Relaxed structures from a DFT study of N2H4 adsorbed on Ru(0001) precovered with 1.9 acac per nm²

They can include metastable forms and reference structures, such as a clean host or a free molecule. Learned potentials proposed many of the starting structures, and made any amorphous part.

A slab (C15H25N2O6Ru100), relaxed in rev-vdW-DF2 with the first 50 atoms held:
148
Lattice="13.5531 0 0 -6.7765 11.7373 0 0 0 25" pbc="T T F"
Ru 0 1.565 6
Ru 2.711 1.565 6
Ru 5.421 1.565 6
Ru 8.132 1.565 6
Ru 10.842 1.565 6
Ru -1.355 3.912 6
Ru 1.355 3.912 6
Ru 4.066 3.912 6
Ru 6.777 3.912 6
Ru 9.487 3.912 6
Ru -2.711 6.26 6
Ru 0 6.26 6
Ru 2.711 6.26 6
Ru 5.421 6.26 6
Ru 8.132 6.26 6
Ru -4.066 8.607 6
Ru -1.355 8.607 6
Ru 1.355 8.607 6
Ru 4.066 8.607 6
Ru 6.776 8.607 6
Ru -5.421 10.955 6
Ru -2.711 10.955 6
Ru 0 10.955 6
Ru 2.711 10.955 6
Ru 5.421 10.955 6
Ru 1.355 0.782 8.138
Ru 4.066 0.782 8.138
Ru 6.777 0.782 8.138
Ru 9.487 0.782 8.138
Ru 12.198 0.782 8.138
Ru 0 3.13 8.138
Ru 2.711 3.13 8.138
Ru 5.421 3.13 8.138
Ru 8.132 3.13 8.138
Ru 10.843 3.13 8.138
Ru -1.355 5.477 8.138
Ru 1.355 5.477 8.138
Ru 4.066 5.477 8.138
Ru 6.777 5.477 8.138
Ru 9.487 5.477 8.138
Ru -2.711 7.825 8.138
Ru 0 7.825 8.138
Ru 2.711 7.825 8.138
Ru 5.421 7.825 8.138
Ru 8.132 7.825 8.138
Ru -4.066 10.172 8.138
Ru -1.355 10.172 8.138
Ru 1.355 10.172 8.138
Ru 4.066 10.172 8.138
Ru 6.777 10.172 8.138
Ru 10.847 1.554 10.245
Ru -5.42 10.959 10.245
Ru 0 1.577 10.259
Ru 2.715 1.563 10.263
Ru 5.418 1.555 10.289
Ru 8.137 1.557 10.271
Ru -1.353 3.917 10.262
Ru 1.357 3.923 10.278
Ru 4.053 3.919 10.267
Ru 6.779 3.899 10.27
Ru 9.489 3.898 10.261
Ru -2.71 6.264 10.291
Ru 0.009 6.258 10.29
Ru 2.693 6.261 10.267
Ru 5.406 6.271 10.276
Ru 8.136 6.261 10.294
Ru -4.073 8.613 10.273
Ru -1.362 8.6 10.285
Ru 1.341 8.6 10.281
Ru 4.061 8.61 10.284
Ru 6.778 8.608 10.268
Ru -2.712 10.948 10.27
Ru 5.414 10.945 10.259
Ru -0.003 10.962 10.28
Ru 2.704 10.957 10.267
Ru 1.343 0.794 12.304
Ru 4.057 0.753 12.324
Ru 12.237 0.77 12.314
Ru -0.026 3.105 12.316
Ru 5.387 3.123 12.307
Ru 6.713 5.441 12.332
Ru 9.481 5.386 12.337
Ru -1.357 5.488 12.327
Ru 4.024 5.49 12.328
Ru 5.467 7.85 12.34
Ru -0.061 7.853 12.338
Ru 2.692 7.881 12.334
Ru 1.347 10.143 12.323
Ru -1.317 10.197 12.332
Ru 4.046 10.191 12.321
Ru 9.53 0.731 12.405
Ru 6.751 0.783 12.381
Ru 2.718 3.091 12.351
Ru 8.102 3.136 12.405
Ru 10.911 3.1 12.395
Ru -2.739 7.79 12.377
Ru 8.113 7.768 12.441
Ru -4.051 10.22 12.403
Ru 6.759 10.223 12.397
Ru 1.315 5.484 12.497
O 7.595 1.823 14.075
O 8.998 4.221 14.093
O -4.047 7.989 14.074
O 6.721 8.013 14.105
O 3.686 5.619 14.35
C 8.811 1.198 14.373
C 10.145 3.473 14.367
C 2.393 5.983 14.416
C -4.105 9.351 14.369
C 6.811 9.381 14.373
C 10.007 2.025 14.464
O 2.613 2.985 14.478
N 6.537 5.254 14.482
H 2.736 8.155 14.505
C -5.417 9.983 14.458
C 1.33 4.989 14.665
H 6.436 3.245 14.793
H 4.922 4.077 14.805
H 7.506 5.27 14.836
H 6.047 6.084 14.844
H 10.841 1.536 14.975
H -2.274 5.186 15.028
H -2.056 9.468 15.036
H 4.765 9.566 15.033
H -5.403 10.95 14.971
H 1.117 11.099 15.041
C 1.709 3.656 15.061
N 5.917 4.092 15.068
C 2.202 7.341 15.062
H 0.459 5.391 15.188
H 1.146 7.628 15.158
C 8.657 0.08 15.382
C 11.047 4.161 15.367
C -3.057 9.784 15.371
C 5.775 9.846 15.375
H -1.567 3.606 15.487
H -3.054 10.876 15.491
H 5.81 10.938 15.494
H 2.829 11.281 15.519
H 0.388 2.211 15.888
H 2.686 7.322 16.057
C 1.07 3.001 16.254
H 10.54 4.228 16.349
H 8.335 0.496 16.355
H -3.261 9.313 16.351
H 5.959 9.37 16.356
H 1.849 2.501 16.847
H 0.506 3.702 16.881

A slab (C15H25N2O6Ru100), relaxed in rev-vdW-DF2 with the first 50 atoms held:
148
Lattice="13.5531 0 0 -6.7765 11.7373 0 0 0 25" pbc="T T F"
Ru 0 1.565 6
Ru 2.711 1.565 6
Ru 5.421 1.565 6
Ru 8.132 1.565 6
Ru 10.842 1.565 6
Ru -1.355 3.912 6
Ru 1.355 3.912 6
Ru 4.066 3.912 6
Ru 6.777 3.912 6
Ru 9.487 3.912 6
Ru -2.711 6.26 6
Ru 0 6.26 6
Ru 2.711 6.26 6
Ru 5.421 6.26 6
Ru 8.132 6.26 6
Ru -4.066 8.607 6
Ru -1.355 8.607 6
Ru 1.355 8.607 6
Ru 4.066 8.607 6
Ru 6.776 8.607 6
Ru -5.421 10.955 6
Ru -2.711 10.955 6
Ru 0 10.955 6
Ru 2.711 10.955 6
Ru 5.421 10.955 6
Ru 1.355 0.782 8.138
Ru 4.066 0.782 8.138
Ru 6.777 0.782 8.138
Ru 9.487 0.782 8.138
Ru 12.198 0.782 8.138
Ru 0 3.13 8.138
Ru 2.711 3.13 8.138
Ru 5.421 3.13 8.138
Ru 8.132 3.13 8.138
Ru 10.843 3.13 8.138
Ru -1.355 5.477 8.138
Ru 1.355 5.477 8.138
Ru 4.066 5.477 8.138
Ru 6.777 5.477 8.138
Ru 9.487 5.477 8.138
Ru -2.711 7.825 8.138
Ru 0 7.825 8.138
Ru 2.711 7.825 8.138
Ru 5.421 7.825 8.138
Ru 8.132 7.825 8.138
Ru -4.066 10.172 8.138
Ru -1.355 10.172 8.138
Ru 1.355 10.172 8.138
Ru 4.066 10.172 8.138
Ru 6.777 10.172 8.138
Ru 10.85 1.555 10.246
Ru -5.421 10.958 10.247
Ru 5.417 1.549 10.284
Ru -0.002 1.577 10.261
Ru 2.716 1.563 10.265
Ru 8.135 1.555 10.267
Ru -1.353 3.917 10.264
Ru 1.354 3.922 10.28
Ru 4.049 3.917 10.263
Ru 6.784 3.896 10.257
Ru 9.492 3.898 10.264
Ru -2.709 6.263 10.293
Ru 0.009 6.258 10.291
Ru 2.686 6.268 10.265
Ru 5.402 6.274 10.267
Ru 8.141 6.266 10.293
Ru -4.074 8.614 10.273
Ru -1.362 8.6 10.286
Ru 1.34 8.601 10.283
Ru 4.06 8.611 10.284
Ru 6.779 8.608 10.271
Ru -2.711 10.948 10.274
Ru 5.414 10.945 10.262
Ru -0.002 10.963 10.281
Ru 2.705 10.956 10.267
Ru 4.05 0.748 12.326
Ru 1.344 0.792 12.305
Ru 12.238 0.77 12.318
Ru -0.026 3.102 12.322
Ru 2.712 3.091 12.346
Ru 5.398 3.16 12.319
Ru 6.715 5.444 12.3
Ru 9.479 5.391 12.339
Ru -1.356 5.488 12.329
Ru 4.011 5.505 12.313
Ru 5.467 7.844 12.341
Ru -0.059 7.853 12.34
Ru 2.691 7.884 12.335
Ru 1.345 10.146 12.325
Ru -1.315 10.197 12.333
Ru 4.046 10.188 12.321
Ru 9.53 0.732 12.399
Ru 6.754 0.785 12.381
Ru 8.117 3.127 12.383
Ru 10.906 3.104 12.405
Ru -2.74 7.791 12.378
Ru 8.111 7.763 12.445
Ru -4.052 10.225 12.402
Ru 6.758 10.217 12.408
Ru 1.315 5.484 12.509
O 7.604 1.814 14.093
O 8.968 4.226 14.1
O -4.048 7.992 14.07
O 6.717 7.977 14.107
C 8.826 1.195 14.371
C 10.124 3.491 14.375
N 5.642 3.711 14.393
N 6.378 4.981 14.386
O 3.694 5.599 14.357
C 2.396 5.964 14.426
C 6.797 9.345 14.38
C -4.118 9.355 14.364
C 10.012 2.041 14.464
O 2.688 3.001 14.492
H 2.736 8.134 14.526
C -5.44 9.967 14.461
C 1.344 4.965 14.683
H 4.718 3.868 14.826
H 7.305 4.844 14.826
H 6.209 2.987 14.865
H 5.816 5.7 14.861
H 10.855 1.563 14.972
C 1.703 3.616 15.021
H -2.317 5.219 15.03
H -2.073 9.485 15.044
H 4.749 9.514 15.034
H -5.439 10.931 14.978
H 1.156 11.086 15.043
C 2.203 7.318 15.079
H 0.459 5.351 15.196
H 1.146 7.602 15.171
C 8.696 0.071 15.377
C 11.017 4.193 15.372
C -3.079 9.792 15.375
C 5.755 9.801 15.379
H -1.592 3.65 15.495
H -3.086 10.884 15.496
H 5.782 10.893 15.501
H 2.873 11.278 15.499
H 0.299 2.129 15.593
C 0.961 2.863 16.09
H 2.68 7.296 16.078
H 8.385 0.478 16.358
H 10.509 4.258 16.353
H -3.286 9.317 16.352
H 5.94 9.323 16.36
H 1.683 2.29 16.689
H 0.359 3.512 16.737

A slab (C15H25N2O6Ru100), relaxed in rev-vdW-DF2 with the first 50 atoms held:
148
Lattice="13.5531 0 0 -6.7765 11.7373 0 0 0 25" pbc="T T F"
Ru 0 1.565 6
Ru 2.711 1.565 6
Ru 5.421 1.565 6
Ru 8.132 1.565 6
Ru 10.842 1.565 6
Ru -1.355 3.912 6
Ru 1.355 3.912 6
Ru 4.066 3.912 6
Ru 6.777 3.912 6
Ru 9.487 3.912 6
Ru -2.711 6.26 6
Ru 0 6.26 6
Ru 2.711 6.26 6
Ru 5.421 6.26 6
Ru 8.132 6.26 6
Ru -4.066 8.607 6
Ru -1.355 8.607 6
Ru 1.355 8.607 6
Ru 4.066 8.607 6
Ru 6.776 8.607 6
Ru -5.421 10.955 6
Ru -2.711 10.955 6
Ru 0 10.955 6
Ru 2.711 10.955 6
Ru 5.421 10.955 6
Ru 1.355 0.782 8.138
Ru 4.066 0.782 8.138
Ru 6.777 0.782 8.138
Ru 9.487 0.782 8.138
Ru 12.198 0.782 8.138
Ru 0 3.13 8.138
Ru 2.711 3.13 8.138
Ru 5.421 3.13 8.138
Ru 8.132 3.13 8.138
Ru 10.843 3.13 8.138
Ru -1.355 5.477 8.138
Ru 1.355 5.477 8.138
Ru 4.066 5.477 8.138
Ru 6.777 5.477 8.138
Ru 9.487 5.477 8.138
Ru -2.711 7.825 8.138
Ru 0 7.825 8.138
Ru 2.711 7.825 8.138
Ru 5.421 7.825 8.138
Ru 8.132 7.825 8.138
Ru -4.066 10.172 8.138
Ru -1.355 10.172 8.138
Ru 1.355 10.172 8.138
Ru 4.066 10.172 8.138
Ru 6.777 10.172 8.138
Ru 4.068 3.911 10.243
Ru 9.481 3.898 10.228
Ru 5.416 10.957 10.239
Ru 8.136 1.541 10.279
Ru 0.002 1.56 10.27
Ru 2.724 1.568 10.274
Ru 5.414 1.558 10.272
Ru 10.839 1.56 10.255
Ru -1.369 3.908 10.277
Ru 1.36 3.902 10.279
Ru 6.778 3.894 10.293
Ru -2.7 6.265 10.257
Ru -0.001 6.25 10.274
Ru 2.707 6.263 10.274
Ru 5.433 6.258 10.295
Ru 8.121 6.265 10.281
Ru -4.063 8.59 10.275
Ru -1.352 8.599 10.279
Ru 1.353 8.602 10.28
Ru 4.082 8.609 10.273
Ru 6.766 8.612 10.267
Ru 2.712 10.943 10.272
Ru -5.417 10.957 10.268
Ru -2.702 10.956 10.288
Ru 0.005 10.953 10.278
Ru 9.493 0.755 12.327
Ru 12.216 0.805 12.311
Ru -0.003 3.091 12.307
Ru 8.162 3.077 12.319
Ru -1.394 5.439 12.347
Ru 4.072 5.435 12.304
Ru 9.481 5.513 12.344
Ru -2.732 7.842 12.321
Ru 2.78 7.84 12.331
Ru 8.09 7.847 12.345
Ru -4.042 10.112 12.308
Ru -1.352 10.101 12.328
Ru 1.343 10.185 12.324
Ru 6.769 0.734 12.37
Ru 1.388 0.774 12.362
Ru 5.429 3.135 12.412
Ru 10.857 3.123 12.396
Ru 2.706 3.165 12.414
Ru 6.815 5.411 12.403
Ru 1.371 5.484 12.362
Ru 0.02 7.806 12.378
Ru 4.059 10.216 12.415
Ru 6.78 10.238 12.363
Ru 4.073 0.68 12.454
Ru 5.418 7.759 12.478
O 2.69 0.927 14.079
O 5.457 0.882 14.068
C 9.588 4.214 14.137
O 3.976 7.99 14.121
O 6.796 8.088 14.076
H 8.917 3.336 14.341
C 6.688 9.45 14.349
C 5.413 2.237 14.392
C 2.782 2.292 14.37
C 11.021 3.917 14.437
O -1.635 4.953 14.383
O 7.488 5.386 14.36
C 8.827 5.473 14.428
C 4.049 9.36 14.392
C 4.115 2.891 14.455
N 0.957 5.932 14.456
N 0.242 7.224 14.468
C 5.343 10.012 14.468
H 0.278 5.228 14.801
H -0.675 7.069 14.911
H 4.141 3.843 14.994
H 0.779 7.905 15.018
H 1.974 9.645 14.952
H -4.81 9.702 14.979
H 5.322 10.983 14.97
H 0.759 2.502 15.085
H 1.779 5.993 15.069
H 7.385 2.129 15.227
C 7.728 9.954 15.327
C 1.785 2.693 15.433
H 8.922 7.404 15.365
C 2.985 9.826 15.363
H -5.879 11.047 15.427
H 10.542 2.111 15.529
H -1.272 2.483 15.463
C 6.42 2.604 15.456
H 6.561 3.692 15.519
C 9.35 6.403 15.494
H -3.108 6.453 15.468
H 3.062 10.906 15.547
C 11.28 2.926 15.551
H 1.886 3.755 15.695
H 1.96 2.098 16.348
H 3.092 9.288 16.324
H 7.572 9.488 16.318
H 6.073 2.217 16.432
H 11.209 3.442 16.529
H 9.032 6.02 16.482

A slab (C15H25N2O6Ru100), relaxed in rev-vdW-DF2 with the first 50 atoms held:
148
Lattice="13.5531 0 0 -6.7765 11.7373 0 0 0 25" pbc="T T F"
Ru 0 1.565 6
Ru 2.711 1.565 6
Ru 5.421 1.565 6
Ru 8.132 1.565 6
Ru 10.842 1.565 6
Ru -1.355 3.912 6
Ru 1.355 3.912 6
Ru 4.066 3.912 6
Ru 6.777 3.912 6
Ru 9.487 3.912 6
Ru -2.711 6.26 6
Ru 0 6.26 6
Ru 2.711 6.26 6
Ru 5.421 6.26 6
Ru 8.132 6.26 6
Ru -4.066 8.607 6
Ru -1.355 8.607 6
Ru 1.355 8.607 6
Ru 4.066 8.607 6
Ru 6.776 8.607 6
Ru -5.421 10.955 6
Ru -2.711 10.955 6
Ru 0 10.955 6
Ru 2.711 10.955 6
Ru 5.421 10.955 6
Ru 1.355 0.782 8.138
Ru 4.066 0.782 8.138
Ru 6.777 0.782 8.138
Ru 9.487 0.782 8.138
Ru 12.198 0.782 8.138
Ru 0 3.13 8.138
Ru 2.711 3.13 8.138
Ru 5.421 3.13 8.138
Ru 8.132 3.13 8.138
Ru 10.843 3.13 8.138
Ru -1.355 5.477 8.138
Ru 1.355 5.477 8.138
Ru 4.066 5.477 8.138
Ru 6.777 5.477 8.138
Ru 9.487 5.477 8.138
Ru -2.711 7.825 8.138
Ru 0 7.825 8.138
Ru 2.711 7.825 8.138
Ru 5.421 7.825 8.138
Ru 8.132 7.825 8.138
Ru -4.066 10.172 8.138
Ru -1.355 10.172 8.138
Ru 1.355 10.172 8.138
Ru 4.066 10.172 8.138
Ru 6.777 10.172 8.138
Ru 10.852 1.558 10.246
Ru -5.42 10.957 10.245
Ru 5.417 1.55 10.283
Ru -0.002 1.576 10.258
Ru 2.716 1.57 10.271
Ru 8.137 1.554 10.266
Ru -1.354 3.916 10.273
Ru 1.349 3.916 10.283
Ru 4.045 3.915 10.274
Ru 6.785 3.895 10.257
Ru 9.495 3.897 10.264
Ru -2.707 6.262 10.29
Ru 0.004 6.26 10.284
Ru 2.691 6.264 10.26
Ru 5.403 6.274 10.267
Ru 8.142 6.267 10.29
Ru -4.073 8.614 10.272
Ru -1.361 8.603 10.285
Ru 1.341 8.602 10.282
Ru 4.06 8.61 10.279
Ru 6.781 8.61 10.269
Ru -2.71 10.947 10.277
Ru 5.415 10.944 10.26
Ru -0.002 10.962 10.282
Ru 2.705 10.956 10.268
Ru 4.054 0.743 12.329
Ru 1.345 0.773 12.297
Ru 12.231 0.759 12.31
Ru -0.03 3.098 12.333
Ru 5.411 3.164 12.317
Ru 6.719 5.447 12.296
Ru 9.481 5.39 12.335
Ru -1.355 5.493 12.329
Ru 4.018 5.525 12.316
Ru -0.052 7.848 12.337
Ru 5.466 7.843 12.338
Ru 2.691 7.88 12.326
Ru 1.349 10.143 12.327
Ru -1.312 10.196 12.335
Ru 4.046 10.182 12.322
Ru 9.537 0.732 12.396
Ru 6.758 0.785 12.382
Ru 2.712 3.066 12.41
Ru 8.121 3.128 12.381
Ru 10.914 3.107 12.422
Ru -2.737 7.788 12.375
Ru 8.114 7.761 12.443
Ru -4.051 10.221 12.405
Ru 6.759 10.219 12.41
Ru 1.325 5.503 12.461
O 7.621 1.814 14.087
O 8.952 4.235 14.088
O -4.043 7.982 14.068
O 6.722 7.973 14.101
C 8.85 1.205 14.366
C 10.113 3.52 14.393
N 5.672 3.723 14.385
N 6.385 4.999 14.383
O 3.748 5.688 14.366
C -4.111 9.344 14.366
C 6.803 9.339 14.379
C 10.025 2.07 14.475
O 3.014 3.057 14.503
C 2.447 5.949 14.537
C -5.433 9.957 14.465
C 1.782 3.482 14.596
C 1.458 4.909 14.598
H 2.651 8.116 14.696
H 4.728 3.84 14.798
H 7.312 4.88 14.826
H -0.228 2.662 14.924
H 6.247 3.005 14.854
H 5.808 5.712 14.851
H 10.866 1.601 14.995
H -2.066 9.472 15.041
H 4.755 9.5 15.038
H -5.43 10.914 14.994
H 1.191 11.093 15.047
H 1.119 1.501 15.101
H 0.505 5.173 15.068
H -2.353 5.265 15.056
C 2.164 7.266 15.222
C 0.809 2.541 15.274
H 1.09 7.479 15.302
C 8.726 0.084 15.377
C 10.937 4.259 15.425
C -3.07 9.778 15.376
C 5.762 9.792 15.38
H -3.076 10.87 15.5
H 5.785 10.884 15.504
H 2.907 11.296 15.501
H -1.698 3.719 15.681
H 2.616 7.23 16.232
H 10.338 4.38 16.347
H 8.414 0.493 16.357
H 0.837 2.748 16.361
H -3.275 9.301 16.352
H 5.95 9.314 16.36
